Relaxed structures from a DFT study of Cu on Al's site in YAl3N4 (Cm)

They can include metastable forms and reference structures, such as a clean host or a free molecule. Learned potentials proposed many of the starting structures, and made any amorphous part.

A periodic cell (Al26CuN36Y9, charge -2), relaxed in r2SCAN:
72
Lattice="0 -9.8123 0 9.1326 0 5.0285 -8.6343 -4.9061 5.0669" pbc="T T T"
Y 0.112 -0.003 0.063
N 0.087 -8.121 1.355
N 0.134 -4.91 1.38
N 0.089 -1.697 1.357
Al 1.826 -8.191 2.05
Al 1.853 -4.908 2.092
Al 1.828 -1.624 2.052
Cu 4.451 -9.828 2.497
Al -1.363 -8.157 2.475
Al -1.352 -4.909 2.49
Al -1.362 -1.659 2.478
N -1.203 -9.813 3.432
N 4.741 -4.908 3.408
N 4.773 -8.019 3.507
N -1.246 -6.536 3.492
N -1.246 -3.282 3.491
N 4.773 -1.801 3.512
N 1.273 -8.175 3.928
N 1.272 -1.638 3.929
N -4.636 -9.813 3.966
N -4.654 -6.534 3.953
N 1.295 -4.907 3.967
N -4.653 -3.28 3.954
Al 0.405 -9.813 4.449
Al 6.359 -8.178 4.447
Al -5.57 -4.907 4.446
Al 6.347 -4.907 4.438
Al -5.514 -11.455 4.474
Al -5.515 -8.172 4.473
Al 0.392 -6.547 4.482
Al 0.39 -3.269 4.481
Al 6.359 -1.636 4.45
Y -2.699 -9.815 5.031
Y 3.239 -8.197 4.971
Y 3.254 -4.907 5.023
Y 3.237 -1.62 4.971
Y -2.755 -13.128 5.144
Y -8.608 -11.431 5.063
Y -8.606 -8.199 5.064
Y -2.757 -6.506 5.144
N -6.131 -4.906 6.311
N -2.533 -11.421 6.393
N 3.38 -9.815 6.374
N -2.534 -8.21 6.393
N 3.367 -6.558 6.353
N -2.438 -4.911 6.431
N 3.368 -3.259 6.355
N -5.822 -11.447 6.512
N 0.136 -9.812 6.497
N -5.821 -8.182 6.511
N 6.035 -8.178 6.532
N 0.142 -6.569 6.508
N 6.026 -4.909 6.494
N 0.143 -3.245 6.507
N 6.035 -1.638 6.534
Al -0.834 -11.443 7.131
Al 5.068 -9.814 7.119
Al -0.836 -8.184 7.132
Al 5.057 -6.555 7.122
Al 5.058 -3.262 7.123
Al -0.798 -4.907 7.183
Al -4.015 -11.436 7.516
Al 1.905 -9.814 7.474
Al -4.016 -8.192 7.514
Al 1.89 -6.555 7.458
Al 1.89 -3.26 7.459
N 1.972 -4.908 8.399
N 2.017 -11.446 8.47
N 2.016 -8.181 8.469
N -1.37 -11.426 9.002
N -1.37 -8.199 9.004
N -1.34 -4.907 9.068

A periodic cell (Al26CuN36Y9), relaxed in r2SCAN:
72
Lattice="0 -9.8123 0 9.1326 0 5.0285 -8.6343 -4.9061 5.0669" pbc="T T T"
Y 0.148 -9.816 0.109
N 0.079 -8.093 1.362
N 0.12 -4.91 1.394
N 0.079 -1.724 1.362
Al 1.81 -8.178 2.051
Al 1.831 -4.907 2.11
Al 1.81 -1.635 2.052
Al -1.367 -8.151 2.474
Al -1.361 -4.91 2.501
Al -1.367 -1.664 2.475
Cu 4.847 -9.812 2.736
N -1.187 -9.815 3.414
N 4.835 -8.074 3.412
N 4.83 -1.737 3.415
N -1.274 -6.542 3.523
N 4.712 -4.907 3.455
N -1.272 -3.277 3.521
N -4.626 -9.813 3.944
N 1.3 -8.17 3.945
N 1.298 -1.642 3.944
N 7.314 -9.813 4.04
N -4.639 -6.535 3.97
N 1.27 -4.906 3.978
N -4.636 -3.284 3.974
Al -5.507 -11.449 4.469
Al 0.418 -9.812 4.451
Al -5.509 -8.18 4.469
Al 6.43 -8.158 4.503
Al 0.384 -6.551 4.488
Al -5.578 -4.907 4.456
Al 6.339 -4.906 4.476
Al 0.384 -3.263 4.486
Al 6.427 -1.654 4.504
Y -2.683 -9.804 5
Y 3.259 -8.172 4.976
Y 3.253 -1.649 4.981
Y -8.596 -11.411 5.058
Y -8.599 -8.218 5.058
Y 3.201 -4.911 5.065
Y -2.755 -13.115 5.164
Y -2.763 -6.495 5.165
N 3.367 -9.815 6.319
N -6.15 -4.906 6.323
N -2.554 -11.405 6.388
N -2.555 -8.204 6.39
N 3.375 -6.578 6.364
N 3.376 -3.245 6.367
N -5.818 -11.439 6.526
N 0.121 -9.81 6.495
N -5.819 -8.188 6.526
N 6.02 -8.173 6.508
N 0.132 -6.566 6.518
N 6.024 -4.908 6.511
N 0.131 -3.243 6.515
N 6.02 -1.645 6.509
N -2.406 -4.9 6.562
Al -0.842 -11.426 7.139
Al 5.058 -9.815 7.104
Al -0.842 -8.192 7.139
Al 5.068 -6.546 7.138
Al 5.068 -3.272 7.14
Al -0.692 -4.906 7.253
Al -4.044 -11.387 7.484
Al 1.901 -9.814 7.461
Al -4.045 -8.236 7.487
Al 1.891 -6.573 7.472
Al 1.89 -3.245 7.473
N 1.961 -4.909 8.391
N 2.03 -11.437 8.463
N 2.028 -8.193 8.464
N -1.381 -11.418 9.012
N -1.383 -8.204 9.012

A periodic cell (Al26CuN36Y9, atomic moments summing to 1.7 μB), relaxed in r2SCAN:
72
Lattice="0 -9.8123 0 9.1326 0 5.0285 -8.6343 -4.9061 5.0669" pbc="T T T"
Y 0.12 -9.817 0.08
N 0.095 -8.119 1.356
N 0.134 -4.913 1.365
N 0.095 -1.705 1.356
Al 1.814 -8.171 2.062
Al 1.844 -4.909 2.094
Al 1.815 -1.647 2.063
Al -1.365 -8.164 2.462
Al -1.348 -4.911 2.473
Al -1.364 -1.655 2.463
N -1.197 -9.816 3.42
N 4.788 -8.113 3.442
N 4.716 -4.909 3.428
N 4.782 -1.7 3.443
N -1.253 -6.543 3.488
N -1.251 -3.28 3.486
N 1.292 -8.174 3.947
N 1.29 -1.642 3.945
N -4.635 -9.813 3.954
N -4.633 -6.538 3.964
N 1.278 -4.908 3.964
N -4.632 -3.279 3.965
Al -5.516 -11.449 4.472
Al 0.408 -9.814 4.456
Al -5.516 -8.179 4.473
Al 6.388 -8.185 4.473
Al 0.391 -6.549 4.477
Al -5.561 -4.909 4.451
Al 6.331 -4.907 4.456
Al 0.392 -3.269 4.476
Al 6.388 -1.629 4.472
Y -2.696 -9.811 5.014
Y 3.243 -8.187 4.999
Y 3.211 -4.909 5.042
Y 3.239 -1.631 5.002
Y -2.734 -6.499 5.111
Y -2.732 -3.308 5.108
N -2.556 -11.437 6.369
N 3.357 -9.813 6.356
N -2.557 -8.185 6.369
N 3.369 -6.564 6.363
N -6.057 -4.911 6.379
N 3.369 -3.256 6.364
N -5.815 -11.45 6.522
N 0.108 -9.813 6.501
N -5.814 -8.182 6.523
N 6.02 -8.177 6.504
N 0.121 -6.556 6.512
N -2.469 -4.903 6.54
N 6.027 -4.908 6.496
N 0.12 -3.258 6.512
N 6.02 -1.639 6.505
Al -0.852 -11.44 7.128
Al 5.056 -9.815 7.113
Al -0.853 -8.184 7.128
Al 5.066 -6.546 7.125
Al 5.066 -3.27 7.124
Al -0.733 -4.907 7.227
Al -4.035 -11.423 7.484
Al 1.885 -9.813 7.475
Al -4.036 -8.204 7.485
Al 1.888 -6.562 7.473
Cu -4.056 -4.909 7.516
Al 1.888 -3.254 7.474
N 1.975 -4.908 8.414
N 2.015 -11.445 8.469
N 2.014 -8.183 8.471
N -1.408 -11.433 8.997
N -1.409 -8.191 8.997
N -1.329 -4.907 9.078
Y 0.512 -11.435 10.079
Y 0.509 -8.203 10.079

A periodic cell (Al26CuN36Y9, charge +2), relaxed in r2SCAN:
72
Lattice="0 -9.8123 0 9.1326 0 5.0285 -8.6343 -4.9061 5.0669" pbc="T T T"
Y 0.162 -9.859 0.193
N 0.067 -8.084 1.361
N 0.109 -4.944 1.39
N 0.054 -1.789 1.373
Al 1.784 -8.128 2.06
Al 1.819 -4.926 2.108
Al 1.734 -1.77 2.097
Cu 3.976 -0.501 2.264
Al -1.371 -8.158 2.489
Al -1.367 -4.937 2.504
Al -1.394 -1.694 2.485
N 5.015 -8.105 3.307
N -1.145 -9.828 3.389
N 4.715 -4.928 3.416
N 4.812 -1.728 3.413
N -1.298 -3.315 3.531
N -1.315 -6.57 3.589
N -4.615 -9.82 3.933
N 1.372 -8.179 3.954
N -4.561 -6.523 4.015
N 1.267 -4.929 3.977
N -4.628 -3.3 3.966
N 1.29 -1.686 3.964
Al -5.576 -4.918 4.376
Al 6.404 -1.659 4.434
Al -5.495 -11.444 4.455
Al 0.451 -9.829 4.45
Al -5.486 -8.184 4.489
Al 6.56 -8.244 4.546
Al 0.404 -6.574 4.478
Al 6.326 -4.934 4.459
Al 0.372 -3.296 4.477
Y -2.658 -9.73 4.942
Y 3.402 -8.186 4.926
Y 3.213 -4.932 5.043
Y 3.269 -1.669 4.992
Y -2.763 -13.133 5.196
Y -2.688 -6.332 5.325
N -2.534 -11.371 6.3
N 3.365 -9.79 6.297
N -2.56 -8.113 6.344
N -6.191 -4.925 6.285
N 3.409 -6.621 6.354
N 3.401 -3.285 6.367
N -5.824 -11.447 6.516
N 0.123 -9.806 6.492
N -5.825 -8.215 6.524
N 6.04 -8.201 6.475
N 0.116 -6.573 6.497
N 6.038 -4.936 6.495
N 0.114 -3.257 6.502
N 6.025 -1.649 6.482
Al -0.839 -11.419 7.1
Al 5.057 -9.839 7.093
Al -0.847 -8.207 7.128
Al 5.11 -6.558 7.15
Al 5.101 -3.289 7.119
N -3.619 -13.633 7.222
Al -4.056 -11.335 7.373
Al 1.913 -9.797 7.443
Al 1.931 -6.658 7.435
Al -0.159 -4.914 7.437
Al -4.04 -8.228 7.49
Al 1.939 -3.191 7.45
N 1.822 -4.926 8.311
N 2.042 -11.424 8.448
N 2.046 -8.197 8.482
N -1.407 -11.472 8.974
N -1.409 -8.232 8.975
N -1.248 -4.949 8.999
Y 0.531 -11.419 10.055
Y 0.504 -8.253 10.066

A periodic cell (Al26CuN36Y9, charge +2, atomic moments summing to 1.5 μB), relaxed in r2SCAN:
72
Lattice="0 -9.8123 0 9.1326 0 5.0285 -8.6343 -4.9061 5.0669" pbc="T T T"
Y 0.156 -9.863 0.211
N 0.061 -8.078 1.366
N 0.104 -4.954 1.397
N 0.049 -1.805 1.376
Al 1.776 -8.139 2.064
Al 1.816 -4.933 2.112
Al 1.739 -1.765 2.095
Cu 3.962 -0.493 2.266
Al -1.382 -8.147 2.483
Al -1.374 -4.945 2.508
Al -1.395 -1.69 2.482
N 5.022 -8.196 3.211
N -1.156 -9.822 3.381
N 4.721 -4.953 3.432
N 4.787 -1.754 3.442
N -1.296 -3.318 3.538
N -1.334 -6.57 3.605
N -4.613 -9.808 3.927
N 1.366 -8.178 3.959
N -4.561 -6.515 4.021
N 1.262 -4.932 3.98
N -4.642 -3.296 3.966
N 1.271 -1.682 3.961
Al -5.494 -11.432 4.443
Al 0.439 -9.823 4.448
Al -5.587 -4.92 4.387
Al 6.393 -1.657 4.443
Al -5.489 -8.175 4.491
Al 6.569 -8.214 4.518
Al 0.392 -6.574 4.484
Al 6.337 -4.931 4.469
Al 0.373 -3.295 4.482
Y -2.66 -9.695 4.938
Y 3.408 -8.183 4.894
Y 3.241 -1.656 4.991
Y -2.763 -13.107 5.148
Y 3.206 -4.917 5.051
Y -2.695 -6.306 5.372
N -2.547 -11.366 6.277
N 3.362 -9.761 6.285
N 3.406 -6.613 6.344
N -6.222 -4.932 6.28
N -2.576 -8.096 6.361
N 3.397 -3.272 6.37
N -5.805 -11.467 6.518
N 0.113 -9.796 6.486
N -5.831 -8.234 6.528
N 6.033 -8.189 6.453
N 0.098 -6.563 6.5
N 6.035 -4.928 6.499
N 0.111 -3.249 6.504
N 6.021 -1.642 6.492
Al -0.846 -11.411 7.098
Al 5.054 -9.825 7.083
Al -0.854 -8.2 7.134
Al 5.101 -6.551 7.149
Al 5.095 -3.281 7.113
N -3.285 -13.913 7.27
Al -4.034 -11.319 7.369
Al 1.911 -9.778 7.438
Al 1.928 -6.651 7.428
Al 1.935 -12.996 7.451
Al -4.058 -8.233 7.507
Al -0.149 -4.904 7.454
N 1.809 -4.919 8.311
N 2.047 -11.408 8.438
N 2.043 -8.184 8.482
N -1.385 -11.449 8.971
N -1.413 -8.225 8.979
N -1.252 -4.946 9.009
Y 0.544 -11.421 10.053
Y 0.499 -8.263 10.068

A periodic cell (Al26CuN36Y9, charge +4), relaxed in r2SCAN:
72
Lattice="0 -9.8123 0 9.1326 0 5.0285 -8.6343 -4.9061 5.0669" pbc="T T T"
Y 0.106 -9.813 0.157
N 0.128 -8.096 1.395
N 0.139 -4.908 1.427
N 0.131 -1.719 1.393
Al 1.852 -4.912 2.132
Al 1.677 -7.81 2.255
Al 1.665 -2.032 2.263
Al -1.36 -8.155 2.514
Al -1.361 -4.909 2.526
Al -1.359 -1.663 2.513
Cu 5.016 -9.809 2.82
N -1.136 -9.815 3.411
N 4.891 -8.052 3.42
N 4.751 -4.908 3.437
N 4.893 -1.759 3.416
N -1.32 -6.54 3.592
N -1.32 -3.279 3.59
Al -5.49 -4.902 3.712
N -4.596 -9.808 3.933
N -4.576 -6.526 3.942
N -4.571 -3.277 3.939
N 1.316 -8.123 4.042
N 1.274 -4.907 4.007
N 1.315 -1.689 4.044
Al -5.477 -11.435 4.429
Al -5.48 -8.185 4.431
Al 0.438 -9.812 4.49
Al 6.463 -8.117 4.473
Al 0.356 -6.519 4.546
Al 6.37 -4.904 4.459
Al 0.355 -3.297 4.545
Al 6.463 -1.691 4.47
Y -2.654 -9.814 4.973
Y -8.593 -8.231 5.049
Y 3.34 -8.155 5.003
Y 3.341 -1.662 5.001
Y -8.593 -11.398 5.052
Y 3.241 -4.91 5.062
Y -2.759 -6.393 5.277
Y -2.757 -3.418 5.274
N -2.56 -11.476 6.323
N 3.398 -9.816 6.322
N -2.562 -8.151 6.322
N 3.424 -6.541 6.433
N -5.946 -4.87 6.417
N -4.769 -4.912 6.401
N 3.424 -3.279 6.432
N 0.12 -9.812 6.483
N 6.092 -8.187 6.468
N 0.094 -6.563 6.513
N 6.07 -4.906 6.494
N 0.095 -3.245 6.509
N 6.093 -1.626 6.468
N -5.798 -11.425 6.553
N -5.797 -8.205 6.554
Al -0.848 -11.404 7.123
Al 5.101 -9.812 7.089
Al -0.848 -8.217 7.121
Al 5.187 -6.581 7.092
Al 5.186 -3.23 7.091
Al 1.878 -12.939 7.412
Al 1.917 -9.815 7.444
Al 1.88 -6.689 7.414
Al -0.156 -4.903 7.422
Al -4.008 -11.389 7.495
Al -4.008 -8.24 7.497
N 1.775 -4.907 8.287
N 2.038 -11.419 8.468
N 2.037 -8.21 8.468
N -1.349 -11.403 8.976
N -1.349 -8.217 8.975
N -1.299 -4.904 8.961

A periodic cell (Al26CuN36Y9, charge -1, atomic moments summing to 0.8 μB), relaxed in r2SCAN:
72
Lattice="0 -9.8123 0 9.1326 0 5.0285 -8.6343 -4.9061 5.0669" pbc="T T T"
Y 0.13 -9.815 0.09
N 0.076 -8.103 1.36
N 0.133 -4.909 1.392
N 0.077 -1.714 1.361
Al 1.813 -8.185 2.049
Al 1.814 -1.629 2.049
Al 1.848 -4.907 2.106
Al -1.366 -8.154 2.478
Al -1.349 -4.909 2.499
Al -1.366 -1.66 2.48
Cu 4.811 -9.814 2.707
N -1.193 -9.813 3.428
N 4.725 -4.908 3.438
N 4.802 -8.043 3.477
N -1.258 -6.539 3.51
N -1.257 -3.278 3.509
N 4.801 -1.77 3.478
N 1.291 -8.173 3.939
N 1.291 -1.638 3.938
N -4.628 -9.812 3.958
N -4.645 -6.528 3.968
N 1.287 -4.906 3.977
N -4.645 -3.285 3.969
Al -5.507 -11.452 4.474
Al 0.414 -9.812 4.452
Al -5.507 -8.173 4.473
Al 6.396 -8.16 4.491
Al 0.389 -6.549 4.487
Al -5.585 -4.906 4.457
Al 6.343 -4.906 4.461
Al 0.389 -3.265 4.486
Al 6.397 -1.652 4.491
Y -2.689 -9.81 5.024
Y 3.247 -8.178 4.989
Y 3.229 -4.909 5.048
Y 3.244 -1.639 4.99
Y -2.75 -13.116 5.15
Y -8.599 -11.42 5.062
Y -8.599 -8.21 5.062
Y -2.752 -6.505 5.152
N 3.376 -9.815 6.349
N -6.171 -4.906 6.305
N -2.543 -11.417 6.396
N -2.545 -8.205 6.397
N 3.376 -6.565 6.367
N 3.377 -3.253 6.369
N -5.816 -11.444 6.521
N 0.131 -9.812 6.499
N -5.815 -8.183 6.521
N 6.028 -8.172 6.526
N 0.146 -6.572 6.514
N -2.405 -4.904 6.478
N 6.03 -4.906 6.509
N 0.147 -3.239 6.513
N 6.028 -1.641 6.526
Al -0.837 -11.436 7.137
Al 5.065 -9.813 7.116
Al -0.838 -8.187 7.138
Al 5.066 -6.545 7.139
Al 5.066 -3.268 7.139
Al -0.732 -4.906 7.211
Al -4.028 -11.414 7.508
Al 1.905 -9.813 7.469
Al -4.029 -8.213 7.51
Al 1.892 -6.563 7.47
Al 1.893 -3.252 7.472
N 1.96 -4.908 8.393
N 2.028 -11.439 8.469
N 2.028 -8.187 8.468
N -1.373 -11.419 9.011
N -1.374 -8.203 9.012
N -1.336 -4.906 9.083

A periodic cell (Al26CuN36Y9, charge +1, atomic moments summing to 0.8 μB), relaxed in r2SCAN:
72
Lattice="0 -9.8123 0 9.1326 0 5.0285 -8.6343 -4.9061 5.0669" pbc="T T T"
Y 0.151 -9.866 0.203
N 0.062 -8.092 1.377
N 0.113 -4.966 1.395
N 0.057 -1.806 1.375
Al 1.786 -8.15 2.059
Al 1.829 -4.948 2.105
Al 1.755 -1.753 2.087
Cu 3.958 -0.495 2.285
Al -1.382 -8.152 2.493
Al -1.367 -4.944 2.51
Al -1.387 -1.701 2.487
N 4.985 -8.193 3.297
N -1.157 -9.831 3.393
N 4.728 -4.96 3.412
N 4.802 -1.762 3.437
N -1.276 -3.327 3.524
N -1.331 -6.566 3.607
N -4.62 -9.814 3.931
N -4.653 -3.298 3.949
N 1.355 -8.181 3.956
N -4.565 -6.517 4.022
N 1.274 -4.938 3.977
N 1.275 -1.684 3.957
Al 0.441 -9.828 4.449
Al -5.588 -4.913 4.396
Al 6.396 -1.654 4.431
Al -5.497 -11.441 4.453
Al -5.489 -8.177 4.492
Al 6.525 -8.234 4.495
Al 0.393 -6.575 4.482
Al 6.342 -4.94 4.452
Al 0.374 -3.3 4.476
Y -2.667 -9.688 4.947
Y 3.394 -8.185 4.905
Y 3.223 -4.925 5.039
Y 3.251 -1.647 4.982
Y -2.777 -13.095 5.176
Y -2.709 -6.287 5.376
N -2.521 -11.33 6.293
N 3.369 -9.777 6.297
N -6.231 -4.935 6.27
N -2.558 -8.088 6.361
N 3.409 -6.604 6.353
N 3.397 -3.273 6.354
N -5.809 -11.473 6.515
N 0.131 -9.793 6.49
N -5.829 -8.239 6.522
N 6.042 -8.191 6.475
N 0.112 -6.562 6.501
N 6.037 -4.931 6.496
N 0.13 -3.24 6.503
N 6.027 -1.646 6.495
N -3.456 -13.709 7.148
Al -0.836 -11.407 7.103
Al 5.059 -9.829 7.086
Al -0.845 -8.198 7.132
Al 5.091 -3.283 7.111
Al 5.104 -6.555 7.153
Al -4.017 -11.41 7.397
Al 1.919 -9.784 7.443
Al 1.929 -6.636 7.434
Al -0.192 -4.894 7.433
Al 1.939 -3.187 7.447
Al -4.042 -8.239 7.503
N 1.815 -4.913 8.316
N 2.044 -11.413 8.444
N 2.045 -8.18 8.481
N -1.376 -11.459 8.976
N -1.4 -8.227 8.98
N -1.247 -4.949 9.011
Y 0.538 -11.44 10.06
Y 0.508 -8.27 10.075

A periodic cell (Al26CuN36Y9, charge +3, atomic moments summing to 0.7 μB), relaxed in r2SCAN:
72
Lattice="0 -9.8123 0 9.1326 0 5.0285 -8.6343 -4.9061 5.0669" pbc="T T T"
Y -0.07 -9.814 0.141
N 0.142 -8.124 1.377
N 0.123 -4.908 1.431
N 0.141 -1.691 1.378
Al 1.795 -8.013 2.144
Al 1.839 -4.906 2.135
Al 1.797 -1.795 2.141
Al -1.342 -8.137 2.513
Al -1.376 -4.906 2.522
Al -1.343 -1.677 2.514
Cu 5.177 -9.812 2.872
N -1.15 -9.812 3.398
N 4.873 -8.038 3.414
N 4.757 -4.908 3.43
N 4.877 -1.777 3.411
N -1.323 -6.534 3.589
N -1.325 -3.281 3.59
N -4.589 -9.809 3.931
N 1.317 -8.146 3.977
N -4.607 -6.527 3.96
N 1.275 -4.905 4.002
N -4.61 -3.277 3.957
N 1.317 -1.664 3.976
Al -5.564 -4.905 4.204
Al -5.48 -11.428 4.447
Al -5.478 -8.192 4.449
Al 0.441 -9.812 4.46
Al 6.417 -8.055 4.494
Al 0.375 -6.535 4.501
Al 6.378 -4.906 4.468
Al 0.374 -3.276 4.502
Al 6.419 -1.757 4.492
Y -2.645 -9.816 4.974
Y 3.304 -8.165 4.979
Y 3.305 -1.647 4.976
Y -8.56 -11.397 5.07
Y -8.557 -8.229 5.071
Y 3.239 -4.911 5.051
Y -2.785 -6.401 5.285
Y -2.796 -3.42 5.281
N -2.554 -11.477 6.332
N 3.397 -9.815 6.312
N -2.553 -8.158 6.332
N 3.405 -6.56 6.388
N -5.911 -4.913 6.416
N -4.575 -4.911 6.412
N 3.403 -3.256 6.382
N -5.803 -11.425 6.525
N 0.121 -9.813 6.473
N -5.803 -8.2 6.525
N 6.085 -8.171 6.472
N 0.115 -6.562 6.507
N 6.05 -4.905 6.495
N 0.119 -3.249 6.507
N 6.085 -1.642 6.473
Al -0.833 -11.416 7.119
Al 5.097 -9.813 7.088
Al -0.832 -8.212 7.12
Al 5.127 -6.548 7.12
Al 5.124 -3.261 7.119
Al 1.923 -12.97 7.449
Al 1.919 -9.812 7.441
Al -0.174 -4.906 7.385
Al -4.026 -11.379 7.471
Al -4.027 -8.25 7.47
Al 1.923 -6.652 7.452
N 1.77 -4.905 8.371
N 2.042 -11.413 8.466
N 2.044 -8.211 8.466
N -1.46 -4.906 8.871
N -1.327 -11.401 8.985
N -1.325 -8.224 8.986

A periodic cell (Al26CuN36Y9, charge -2), relaxed in r2SCAN:
72
Lattice="0 -9.8123 0 9.1326 0 5.0285 -8.6343 -4.9061 5.0669" pbc="T T T"
N 0.127 -8.217 1.282
N 0.169 -4.906 1.32
N 0.127 -1.597 1.282
Al 1.825 -8.205 2.047
Al 1.827 -1.607 2.047
Al 1.863 -4.906 2.078
Al -1.327 -8.182 2.434
Al -1.307 -4.906 2.442
Al -1.326 -1.628 2.434
N -1.216 -9.811 3.443
N -1.168 -6.537 3.402
N 4.703 -4.908 3.431
N -1.17 -3.273 3.401
N 4.649 -8.151 3.476
N 4.65 -1.664 3.477
N 1.284 -8.198 3.891
N 1.326 -4.905 3.941
N 1.286 -1.609 3.89
N -4.625 -9.812 3.985
N -4.58 -6.549 4.004
N -4.575 -3.264 4.007
N 7.047 -9.812 4.12
Al 0.399 -9.811 4.446
Al -5.492 -11.462 4.489
Al -5.493 -8.165 4.49
Al 6.278 -8.178 4.487
Al 0.426 -6.556 4.461
Al -5.473 -4.906 4.515
Al 6.325 -4.907 4.451
Al 0.428 -3.255 4.458
Al 6.278 -1.634 4.489
Y 3.155 -11.462 5.07
Y -2.7 -9.816 5.069
Y 3.157 -8.166 5.068
Y -2.617 -6.526 5.097
Y 3.239 -4.909 5.063
Y -2.607 -3.295 5.103
N 0.241 -12.891 6.397
N -2.568 -11.439 6.43
N 3.368 -9.814 6.395
N -2.568 -8.192 6.43
N 0.242 -6.732 6.401
N 3.403 -6.54 6.406
N -2.776 -4.912 6.376
N 3.404 -3.278 6.407
N -5.824 -11.453 6.517
N 0.119 -9.811 6.517
N -5.822 -8.172 6.518
N -5.851 -4.905 6.533
N 6.05 -4.906 6.505
N 6.018 -8.161 6.554
N 6.019 -1.65 6.554
Al -0.83 -11.459 7.123
Al 5.073 -9.812 7.139
Al -0.831 -8.165 7.126
Cu -0.88 -4.94 7.109
Al 5.089 -6.543 7.167
Al 5.09 -3.269 7.168
Al -4.06 -11.459 7.519
Al 1.887 -9.813 7.508
Al -4.058 -8.169 7.52
Al 1.871 -6.542 7.467
Al 1.868 -3.273 7.464
Al -4.113 -4.908 7.555
N 2.027 -11.452 8.494
N 2.027 -8.176 8.495
N 2.074 -4.906 8.461
N -1.428 -11.451 9.015
N -1.43 -8.173 9.016
Y 0.424 -4.909 9.943
Y 0.506 -11.462 10.084
Y 0.505 -8.162 10.083

A periodic cell (Al26CuN36Y9, atomic moments summing to 1.7 μB), relaxed in r2SCAN:
72
Lattice="0 -9.8123 0 9.1326 0 5.0285 -8.6343 -4.9061 5.0669" pbc="T T T"
N 0.139 -8.204 1.309
N 0.154 -4.906 1.341
N 0.138 -1.613 1.309
Al 1.845 -8.189 2.062
Al 1.861 -4.906 2.078
Al 1.844 -1.625 2.061
Al -1.33 -8.182 2.443
Al -1.332 -4.907 2.439
Al -1.33 -1.633 2.445
Al 4.513 -9.812 2.528
N -1.219 -9.813 3.434
N -1.208 -6.543 3.433
N 4.721 -4.906 3.411
N -1.21 -3.274 3.435
N 4.663 -8.145 3.452
N 4.66 -1.666 3.455
N 1.285 -8.19 3.915
N 1.314 -4.907 3.943
N 1.281 -1.625 3.912
N -4.626 -9.812 3.968
N 7.07 -9.812 4.017
N -4.588 -6.534 3.999
N -4.588 -3.279 4.002
Al 0.397 -9.813 4.44
Al 0.424 -6.549 4.442
Al 6.335 -4.907 4.443
Al 0.422 -3.267 4.442
Al -5.499 -11.455 4.486
Al -5.5 -8.171 4.486
Al 6.277 -8.145 4.478
Al -5.513 -4.908 4.495
Al 6.276 -1.667 4.479
Y -2.703 -9.81 5.049
Y 3.242 -4.909 5.045
Y 3.168 -11.467 5.069
Y -8.616 -11.447 5.061
Y -8.617 -8.178 5.058
Y 3.174 -8.164 5.068
Y -2.655 -6.513 5.091
Y -2.654 -3.298 5.094
N -2.563 -11.46 6.395
N 3.366 -9.816 6.384
N -2.565 -8.161 6.394
N 0.199 -6.647 6.431
N 3.394 -6.531 6.404
N 3.395 -3.288 6.406
N 0.203 -3.165 6.432
N -5.822 -11.45 6.512
N 0.116 -9.812 6.505
N -5.821 -8.176 6.512
N 6.031 -8.171 6.513
N -5.811 -4.907 6.529
N -2.613 -4.909 6.54
N 6.046 -4.907 6.494
N 6.031 -1.643 6.514
Al -0.843 -11.447 7.128
Al 5.071 -9.814 7.126
Al -0.845 -8.178 7.127
Al 5.091 -6.538 7.147
Cu -0.841 -4.918 7.159
Al 5.091 -3.276 7.151
Al -4.063 -11.444 7.497
Al 1.892 -9.813 7.504
Al -4.064 -8.179 7.498
Al 1.893 -6.543 7.484
Al 1.894 -3.273 7.488
N 2.021 -11.452 8.484
N 2.021 -8.175 8.482
N 2.012 -4.909 8.484
N -1.418 -11.454 9.001
N -1.42 -8.17 9.001
Y 0.44 -4.91 10.023

A periodic cell (Al26CuN36Y9, charge +2), relaxed in r2SCAN:
72
Lattice="0 -9.8123 0 9.1326 0 5.0285 -8.6343 -4.9061 5.0669" pbc="T T T"
N 0.107 -8.128 1.325
N 0.118 -4.929 1.332
N 0.125 -1.624 1.313
Al 1.79 -8.131 2.088
Al 1.814 -4.911 2.082
Al 1.8 -1.679 2.076
Al -1.376 -8.175 2.442
Al -1.37 -4.958 2.426
Al -1.386 -1.605 2.39
Al 4.304 -9.784 2.602
N -1.398 -3.262 3.33
N -1.212 -9.82 3.396
N 4.694 -8.169 3.375
N 4.651 -4.879 3.449
N 4.68 -1.591 3.385
N -1.281 -6.579 3.501
N 1.303 -8.207 3.94
N 1.21 -4.914 3.932
N 1.236 -1.683 3.924
N -4.624 -9.803 3.962
N -4.781 -3.294 3.953
N 7.114 -9.839 4.079
N -4.458 -6.557 4.099
Al 0.274 -3.292 4.25
Al 0.386 -9.842 4.434
Al -5.478 -8.171 4.519
Al 6.291 -8.19 4.473
Al 0.392 -6.589 4.45
Al 6.277 -4.923 4.462
Al 6.279 -1.66 4.493
Al -5.52 -11.338 4.601
Al -5.484 -5.054 4.594
Y -2.829 -13.037 5.036
Y -2.696 -9.64 4.983
Y 3.216 -8.162 5.084
Y 3.129 -4.941 5.077
Y 3.15 -1.698 5.054
Y -2.504 -6.27 5.31
N -1.179 -4.388 6.098
N -0.467 -3.256 6.107
N -2.719 -11.356 6.288
N 3.325 -9.853 6.356
N -2.555 -8.053 6.417
N 3.421 -6.551 6.443
N 3.496 -3.311 6.363
N 0.065 -9.9 6.518
N -5.839 -8.185 6.53
N 5.996 -8.19 6.495
N 0.232 -6.777 6.455
N 6.06 -4.962 6.476
N -5.86 -4.911 6.543
N 6.006 -1.634 6.475
N -5.848 -11.433 6.552
Al -1.045 -11.397 7.102
Al 5.035 -9.829 7.108
Al 5.219 -3.307 7.054
Al -0.852 -8.262 7.153
Al 5.122 -6.555 7.192
Al -4.118 -11.391 7.502
Al 1.881 -9.849 7.511
Al -4.083 -8.168 7.492
Al 1.93 -6.607 7.517
Cu -0.711 -5.496 7.531
Al 2.659 -3.308 7.949
N 2.06 -11.458 8.531
N 2.044 -8.216 8.51
N 2.092 -4.991 8.542
N -1.506 -11.47 8.948
N -1.457 -8.204 9.018
Y 0.447 -11.435 10.028
Y 0.497 -14.685 10.082
Y 0.493 -8.183 10.085
